Relaxed structures: amorphous Si65Y35 oxynitride with 65% N

A learned potential made each cell by melting and quenching, and DFT then relaxed it at 0 K.

A cell of the glass, with its volume free (N36O19Si26Y14), relaxed in r2SCAN+rVV10:
95
Lattice="10.6618 0 0 0 10.6618 0 0 0 10.6618" pbc="T T T"
N 5.607 6.473 0.083
Si 6.639 5.116 0.36
Y 7.32 10.441 0.62
Y 3.456 5.252 0.736
O 5.228 9.111 0.802
Y 3.24 10.131 0.813
O 5.534 4.101 1.126
N 10.077 3.24 1.19
N 8.054 5.425 1.287
N 0.911 5.635 1.414
Si 5.395 7.552 1.393
N 7.633 1.791 1.474
N 1.644 8.232 1.455
N 2.17 3.351 1.637
Si 0.247 7.139 1.646
O 1.526 0.774 1.877
Si 0.662 4.108 1.974
Si 8.981 2.399 2.239
N 4.006 6.927 2.195
N 4.101 1.183 2.379
Si 8.111 6.587 2.442
N 6.741 7.607 2.486
O 8.208 9.841 2.528
Si 2.543 1.98 2.572
Y 6.02 2.578 2.598
Y 10.461 10.03 2.623
N 9.644 7.562 2.758
Si 2.764 7.85 2.807
O 3.228 9.436 3.067
N 9.865 1.322 3.307
Si 7.098 9.047 3.428
Si 4.301 10.59 3.541
O 0.147 4.41 3.576
N 8.372 3.298 3.784
N 5.767 9.953 3.8
N 8.31 5.956 4.126
N 1.922 7.251 4.124
N 2.459 2.528 4.233
Si 9.328 4.59 4.335
Si 9.003 1.838 4.649
Si 8.976 7.505 4.608
Y 2.104 4.961 4.737
O 0.886 9.791 4.718
N 7.697 8.524 4.93
O 3.833 0.454 5.047
N 5.363 2.851 5.002
O 7.554 1.192 5.077
Y 6.122 5.217 5.206
Si 1.142 8.233 5.23
Si 3.799 2.159 5.252
O 4.022 5.413 5.456
N 10.248 7.591 5.67
Y 1.246 1.037 5.93
O 9.807 4.761 5.879
Si 6.526 2.08 6.011
N 9.902 2.021 6.054
Y 5.745 9.434 6.076
O 3.145 2.291 6.741
O 1.568 4.853 6.853
N 1.592 8.092 6.926
N 5.852 0.915 7.03
N 7.421 3.21 7.031
Si 10.657 4.76 7.286
N 6.241 5.805 7.258
Si 10.578 7.726 7.348
Si 9.037 2.5 7.474
N 4.435 7.988 7.542
O 2.975 10.354 7.51
Y 3.728 5.711 7.66
Si 2.951 8.654 7.831
O 10.293 6.229 8.029
O 6.969 9.422 7.951
Si 6.587 4.376 8.118
Si 6.924 0.361 8.238
N 0.602 0.673 8.274
N 8.538 0.984 8.263
N 9.786 8.866 8.33
N 10.052 3.592 8.379
O 5.002 3.88 8.502
Y 4.366 1.82 8.565
Si 9.824 10.581 8.692
Y 6.405 7.466 8.845
Si 2.026 0.002 8.851
N 2.22 9.02 9.442
O 6.082 0.684 9.607
N 7.405 4.694 9.552
N 2.55 6.323 9.649
N 2.734 1.067 9.939
Si 9.488 8.636 10.038
Y 9.559 5.055 10.233
Si 1.667 7.59 10.295
O 7.941 8.322 10.354
N 9.78 10.323 10.478
Y 0.641 1.788 10.581
N 10.523 7.411 10.583

A cell of the glass, with its volume free (N37O21Si27Y15), relaxed in r2SCAN+rVV10:
100
Lattice="10.7561 0 0 0 10.7561 0 0 0 10.7561" pbc="T T T"
Y 10.138 9.461 0.078
N 5.06 1.399 0.297
N 1.795 10.306 0.384
Y 2.161 3.602 0.52
N 8.238 6.351 0.456
Si 2.58 8.843 0.612
Si 1.109 0.991 0.898
N 5.013 6.032 0.863
Y 8.748 2.012 0.996
N 0.327 5.241 1.134
Si 5.317 7.785 1.096
Si 1.672 6.237 1.351
O 10.392 0.591 1.503
N 4.68 3.564 1.563
N 1.484 7.914 1.642
Si 8.207 7.439 1.732
N 3.885 8.457 1.703
N 8.84 9.028 1.753
Y 7.123 4.66 1.907
Si 5.103 1.912 1.997
O 1.795 1.892 2.052
Si 4.42 5.105 2.323
N 6.554 7.698 2.27
N 6.792 1.911 2.371
N 9.117 3.702 2.496
N 2.726 5.409 2.5
Si 10.113 5.083 2.559
O 9.021 6.433 2.868
Si 2.68 8.25 3.023
Si 9.012 9.656 3.343
N 4.243 1.516 3.456
O 8.57 0.499 3.616
Y 1.192 0.458 3.744
N 5.441 5.079 3.687
N 5.961 10.208 3.68
Si 6.914 0.944 3.768
Si 6.419 8.519 3.795
O 10.563 9.48 3.842
N 2.951 9.75 3.765
N 0.285 5.379 3.929
Si 4.347 10.69 4.035
Si 1.944 5.581 4.1
N 2.137 7.297 4.348
N 8.081 8.657 4.362
Y 9.221 2.748 4.669
Y 10.175 7.349 4.695
N 5.404 7.75 4.951
O 0.505 2.153 5.065
Y 4.447 3.199 5.11
N 6.786 1.905 5.224
O 2.613 4.593 5.17
Si 5.732 6.026 5.201
O 1.78 0.186 5.815
O 4.329 10.643 5.768
N 7.294 6.175 5.887
O 9.235 4.226 6.042
Y 2.813 8.782 5.952
O 4.896 5.037 6.254
Si 1.331 1.634 6.399
Y 7.308 8.445 6.469
O 8.896 1.177 6.685
Si 7.277 1.351 6.757
O 2.684 2.492 6.787
Si 8.477 5.412 6.773
O 9.676 6.715 6.88
N 9.707 9.411 7.053
Si 5.018 10.439 7.213
N 6.665 10.584 7.265
O 2.117 6.998 7.43
Y 2.8 4.8 7.527
O 4.675 8.831 7.64
Si 9.661 0.191 7.842
N 0.371 1.347 7.847
O 1.732 9.475 7.829
Si 9.658 8.034 7.986
O 7.037 2.36 8.065
N 8.17 4.96 8.378
O 4.46 0.506 8.464
O 8.108 7.841 8.528
Si 1.631 8.039 8.589
N 0.98 4.17 8.808
N 4.576 6.411 8.855
Y 2.378 0.437 9.031
Si 0.193 2.686 9.044
Si 7.865 3.43 9.067
Si 4.46 8.067 9.143
N 0.066 7.742 9.23
N 8.91 0.03 9.44
Y 6.863 6.333 9.528
N 9.376 2.966 9.716
N 3.979 3.921 9.747
Y 6.527 10.729 9.718
Y 10.132 5.439 9.78
N 2.894 8.381 9.757
Si 4.066 5.568 10.198
N 1.116 1.927 10.289
N 5.664 8.535 10.296
N 6.835 3.615 10.457
Si 5.187 3.079 10.627
O 2.49 5.893 10.688

A cell of the glass, with its volume free (N39O20Si28Y15), relaxed in r2SCAN+rVV10:
102
Lattice="10.7527 0 0 0 10.7527 0 0 0 10.7527" pbc="T T T"
N 2.508 6.181 0.066
N 9.5 0.356 0.4
O 7.067 1.654 0.432
N 0.098 4.899 0.523
Si 0.812 6.47 0.519
O 4.698 7.797 0.457
Y 5.676 3.434 0.635
Y 8.608 5.924 0.579
Si 0.281 1.076 0.781
Si 2.635 10.286 0.76
O 7.322 9.359 1.081
N 6.729 5.269 1.524
Y 9.91 9.073 1.534
N 1.147 10.469 1.474
N 0.092 2.314 1.882
Si 10.747 3.977 2.019
N 0.777 7.31 2.025
O 3.73 10.037 1.987
Y 5.11 6.597 2.344
Y 8.671 1.795 2.365
N 9.095 4.225 2.373
O 8.777 7.244 2.401
O 4.452 4.421 2.528
Si 7.171 9.645 2.686
Si 7.552 4.546 2.872
O 6.009 0.053 2.97
Si 4.431 0.279 3.12
N 6.736 3.027 3.126
N 1.138 4.625 3.253
N 8.606 10.327 3.311
Si 1.151 6.367 3.391
N 4.203 1.948 3.53
O 2.851 6.855 3.459
N 6.609 8.261 3.512
Si 5.114 3.418 3.61
Y 1.969 9.108 3.787
Si 8.019 7.301 3.873
N 7.518 5.595 4.327
N 3.626 10.506 4.555
N 0.116 9.698 4.699
N 9.358 1.691 4.792
Si 1.576 4.023 4.845
N 5.081 6.576 4.786
Si 9.443 10.681 4.84
N 0.632 6.919 4.943
Si 3.457 1.41 4.985
Si 3.436 6.575 5.021
N 5.416 3.882 5.259
N 8.877 7.704 5.256
Y 7.068 2.175 5.419
Si 6.116 5.437 5.427
Y 5.401 8.882 5.411
N 2.143 2.41 5.47
O 0.024 4.026 5.528
N 2.738 5.077 5.574
Si 10.482 8.279 5.617
N 3.154 8.001 5.931
Si 9.879 2.685 6.081
Y 9.264 5.643 6.079
N 6.413 0.197 6.295
O 4.29 1.585 6.39
N 9.042 10.354 6.52
N 8.471 3.458 6.767
Si 1.676 1.743 7.046
O 1.589 0.14 7.123
N 6.474 5.76 7.169
Y 1.821 6.33 7.246
Y 4.118 3.742 7.266
Si 7.563 10.105 7.291
N 0.12 2.208 7.356
N 0.339 8.269 7.425
N 6.584 8.675 7.356
Si 5.416 0.913 7.461
Y 2.871 9.311 7.712
N 6.13 2.391 7.946
Si 7.158 7.238 7.868
O 8.77 7.179 7.864
O 10.569 5.679 8.099
O 2.835 2.031 8.295
Si 7.709 2.994 8.285
Y 10.248 0.182 8.353
O 4.683 10.546 8.402
N 2.23 4.527 8.494
Si 10.245 7.286 8.569
O 3.499 7.436 8.703
Si 6.209 5.428 8.986
N 7.793 10.46 9.016
N 8.877 2.174 9.187
Y 0.023 3.672 9.211
O 7.414 4.313 9.348
N 4.792 4.772 9.543
N 6.814 6.914 9.524
Si 2.556 1.947 9.946
Si 3.098 4.794 9.882
Y 6.166 9.108 9.932
N 0.936 1.605 10.029
Si 8.201 0.961 10.182
N 10.433 7.442 10.26
Si 3.372 7.56 10.32
O 2.623 9.055 10.404
O 3.393 0.769 10.721
O 3.146 3.295 10.723

A cell of the glass, with its volume free (N38O20Si28Y14), relaxed in r2SCAN+rVV10:
100
Lattice="10.785 0 0 0 10.785 0 0 0 10.785" pbc="T T T"
Y 2.59 10.68 0.03
Y 0.892 3.627 0.111
N 6.708 10.767 0.215
Si 5.546 4.315 0.347
N 4.49 8.808 0.361
Si 8.453 10.592 0.382
N 6.789 2.843 0.533
N 3.956 3.7 0.513
O 0.691 10.195 0.751
O 4.554 1.173 0.876
O 9.813 2.986 0.95
N 1.923 1.833 0.991
N 8.948 9.065 1.081
Si 1.844 6.638 1.183
Si 8.333 2.526 1.419
O 0.528 7.632 1.414
Si 3.444 2.376 1.474
Si 10.618 9.095 1.551
N 5.947 5.257 1.694
N 8.634 0.872 1.764
N 1.433 5.087 1.781
N 8.677 5.957 1.839
Si 4.122 8.358 1.919
N 3.225 6.99 2.05
Y 0.176 1.265 2.355
Si 7.395 5.004 2.448
O 3.262 9.646 2.687
N 7.83 3.316 2.847
Y 3.916 4.962 2.759
O 10.626 9.823 3.038
Y 5.883 1.784 3.113
N 3.757 2.557 3.134
O 5.24 8.409 3.232
Si 0.963 4.82 3.392
Si 9.14 6.212 3.423
Y 8.47 9.85 3.461
N 0.426 3.243 3.631
O 10.584 5.824 3.968
O 9.057 7.721 4.085
Si 4.097 9.319 4.103
N 7.755 5.409 4.173
O 7.194 0.554 4.387
N 2.247 5.23 4.522
Si 7.772 3.673 4.571
O 10.556 1.196 4.797
N 4.665 10.749 4.795
N 6.173 3.169 4.896
N 4.825 5.698 4.993
Si 10.527 2.882 5.126
N 3.208 8.176 5.121
Y 3.021 1.569 5.233
Si 3.3 6.434 5.368
Y 6.642 7 5.478
O 6.74 9.092 5.543
Si 6.233 10.641 5.527
Si 9.755 7.981 5.637
N 8.938 3.184 5.69
N 9.451 9.615 5.677
Si 5.143 4.162 5.759
Si 10.563 0.021 5.935
O 0.593 7.793 6.021
Si 2.256 4.44 6.101
N 1.472 10.434 6.098
Si 1.97 8.745 6.194
N 0.943 3.287 6.349
N 3.672 3.465 6.27
N 8.704 7.129 6.638
N 2.688 5.941 6.942
N 6.52 0.424 7.11
O 6.054 4.244 7.231
O 9.88 0.675 7.275
N 3.56 0.872 7.457
O 5.774 6.767 7.538
Y 7.947 2.513 7.736
N 2.502 8.837 7.841
Si 2.236 10.616 7.753
N 10.571 5.273 7.872
Y 8.15 9.441 7.884
Si 0.344 3.703 7.964
Si 9.182 6.186 7.986
Si 5.111 0.622 8.088
Si 6.375 5.469 8.362
Y 1.144 6.928 8.425
Y 3.925 3.474 8.672
N 10.115 2.654 8.825
O 1.77 3.803 8.848
N 7.964 5.369 8.814
Si 10.401 0.946 8.875
N 1.231 0.399 8.972
O 9.723 7.485 9
N 5.584 1.921 9.101
Y 4.334 7.443 9.129
O 4.819 10.12 9.123
N 9.068 0.145 9.601
N 5.307 5.189 9.644
N 6.79 8.351 9.561
O 2.165 6.671 10.326
Si 5.834 9.475 10.333
Si 5.942 1.492 10.691
Y 8.302 7.123 10.699

A cell of the glass, with its volume free (N37O21Si27Y15), relaxed in r2SCAN+rVV10:
100
Lattice="10.8218 0 0 0 10.8218 0 0 0 10.8218" pbc="T T T"
O 5.466 6.336 0.013
N 2.759 7.345 0.196
N 2.771 2.456 0.312
N 10.531 10.757 0.419
Si 1.146 6.418 0.557
Y 4.217 10.641 0.743
Si 10.332 1.547 0.996
Si 4.347 7.115 1.041
O 1.751 5.014 1.148
Si 8.987 6.99 1.162
N 10.729 7.387 1.22
N 5.249 8.569 1.209
O 6.935 2.488 1.282
N 8.125 8.471 1.6
O 6.606 10.753 1.732
Y 6.294 4.739 1.831
Si 2.293 2.317 1.916
N 4.27 5.828 2.11
Si 6.642 9.106 2.053
N 0.597 2.193 2.222
N 8.341 5.788 2.241
Si 7.456 1.237 2.298
N 9.153 1.153 2.308
Si 2.822 5.079 2.426
N 1.946 9.133 2.393
O 2.887 0.838 2.483
Y 10.18 9.305 2.54
O 2.985 3.509 2.823
Si 10.452 1.471 3.508
N 1.91 6.106 3.472
Si 2.18 7.84 3.528
Si 2.07 10.517 3.454
O 6.158 9.153 3.689
N 6.945 1.343 3.919
N 6.16 3.997 3.866
Si 8.314 6.306 3.88
O 3.788 7.86 3.939
N 0.489 0.083 3.983
N 9.322 7.665 4.184
N 6.503 6.693 4.303
Si 5.311 7.878 4.449
O 3.135 10.335 4.674
Si 6.104 2.617 4.792
N 1.212 8.302 4.878
N 9.705 1.973 4.968
O 4.565 2.144 5.145
Si 6.499 5.135 5.065
Si 1.779 5.519 5.067
Y 5.147 0.002 5.186
O 1.624 3.892 5.159
Si 8.138 1.301 5.269
N 8.249 5.235 5.342
Si 10.596 7.559 5.286
O 0.234 6.001 5.64
Y 7.762 8.466 5.949
N 8.267 10.579 5.924
Y 10.272 3.925 5.979
N 5.218 8.513 5.996
N 2.986 6.017 6.126
N 7.051 2.245 6.234
O 5.594 4.659 6.342
Y 2.831 8.694 6.399
Y 3.499 3.522 6.483
Y 10.586 10.693 6.54
O 10.002 8.21 6.689
O 1.907 10.671 7.279
N 4.629 10.574 7.449
Y 7.419 4.06 7.668
O 1.514 4.517 7.742
Si 2.42 5.865 7.707
Si 5.358 8.991 7.668
N 9.647 3.693 8.02
N 7.024 8.941 7.966
Y 7.219 0.413 8.141
Si 3.178 0.37 8.294
N 1.885 7.437 8.265
N 3.287 2.162 8.406
N 9.666 0.793 8.506
O 6.537 5.726 8.733
Y 10.23 7.023 8.687
N 3.632 5.61 8.949
N 4.626 8.185 8.934
Si 9.355 2.421 9.125
N 7.638 2.46 9.337
Si 3.266 7.334 9.325
O 10.374 9.084 9.262
Si 5.206 5.301 9.533
Y 1.239 3.658 9.791
Si 9.592 10.447 9.811
N 2.907 10.493 9.83
Si 4.012 2.364 9.972
O 0.577 5.787 9.997
Y 6.864 8.087 10.002
O 8.007 10.208 10.056
N 5.26 3.714 10.205
N 5.296 1.199 10.251
O 8.672 6.788 10.358
Si 6.434 2.415 10.465
N 10.201 2.656 10.578
Y 1.334 9.327 10.646

A cell of the glass, with its volume free (N39O20Si28Y15), relaxed in r2SCAN+rVV10:
102
Lattice="10.968 0 0 0 10.968 0 0 0 10.968" pbc="T T T"
Si 5.734 4.717 0.005
Si 7.899 6.659 0.065
N 1.041 7.447 0.09
Y 8.777 0.919 0.185
Si 10.848 6.233 0.195
Si 5.163 7.691 0.318
N 7.21 10.266 0.691
N 4.939 6.044 0.78
O 5.745 3.619 1.194
O 2.674 4.627 1.151
Y 5.601 1.471 1.364
O 10.367 10.703 1.393
N 10.551 5.391 1.632
O 7.917 6.595 1.699
N 5.108 8.842 1.651
Y 0.868 3.317 1.76
N 7.878 1.97 1.918
Si 3.68 5.669 1.917
Y 7.833 4.204 2.014
Si 6.603 9.649 2.263
N 3.062 7.144 2.501
Si 3.735 8.647 2.599
Si 10.545 0.138 2.977
N 10.676 1.807 3.015
O 4.197 2.037 2.966
N 6.308 0.154 3.175
Si 7.813 1.013 3.313
Si 10.242 5.7 3.273
Si 7.829 7.043 3.286
N 4.249 4.892 3.396
N 7.318 8.604 3.386
O 8.942 10.761 3.445
N 9.43 4.231 3.662
N 1.984 3.335 3.758
N 7.035 5.553 3.838
N 3.277 9.688 3.766
Si 3.667 3.284 3.92
N 9.378 6.975 4.014
O 0.714 5.739 4.09
N 0.349 10.091 4.058
Si 9.942 2.702 4.249
Si 5.46 5.726 4.233
Y 4.574 0.574 4.687
N 8.356 1.922 4.742
Si 1.13 4.318 4.838
Y 2.715 6.884 4.767
Si 1.866 9.922 4.795
Y 9.265 9.083 4.909
N 5.002 6.758 5.419
N 4.192 2.79 5.482
O 2.454 0.283 5.632
N 10.894 3.282 5.575
Y 8.426 4.642 5.808
N 1.78 8.562 5.821
N 2.282 4.944 5.911
O 6.389 0.366 6.172
Si 7.74 1.468 6.304
Y 1.956 2.288 6.406
Si 6.122 7.255 6.7
N 7.283 8.59 6.65
N 7.291 2.949 6.99
N 8.553 0.148 7.173
Y 5.16 3.799 7.213
N 7.057 5.896 7.185
Si 1.012 8.304 7.281
Si 7.036 10.157 7.261
Si 1.848 5.421 7.447
O 0.693 6.65 7.438
N 10.426 9.013 7.42
O 4.972 7.886 7.736
N 1.316 3.943 8.134
O 9.575 4.979 8.068
O 4.711 1.699 8.174
Y 8.889 7.285 8.151
Si 9.643 10.304 8.288
O 1.577 1.266 8.356
N 3.197 5.858 8.389
N 2.239 8.555 8.529
Si 3.672 7.469 8.577
N 6.206 10.362 8.816
Si 10.785 4.174 8.861
Y 7.955 3.638 8.998
Y 3.028 10.83 9.157
Si 5.679 0.993 9.286
N 8.638 9.382 9.35
N 10.047 2.732 9.412
N 10.516 0.134 9.532
Si 0.407 1.603 9.509
O 5.022 4.1 9.638
O 6.957 1.805 9.939
Y 2.741 4.173 9.96
Si 7.137 9.472 10.118
O 0.406 5 10.184
N 3.894 8.041 10.217
Si 2.208 8.356 10.352
O 4.586 0.72 10.502
N 9.452 6.996 10.471
N 6.694 7.81 10.482
O 1.371 2.228 10.734
N 7.384 5.063 10.685
O 1.924 9.904 10.794
Y 10.539 9.196 10.884
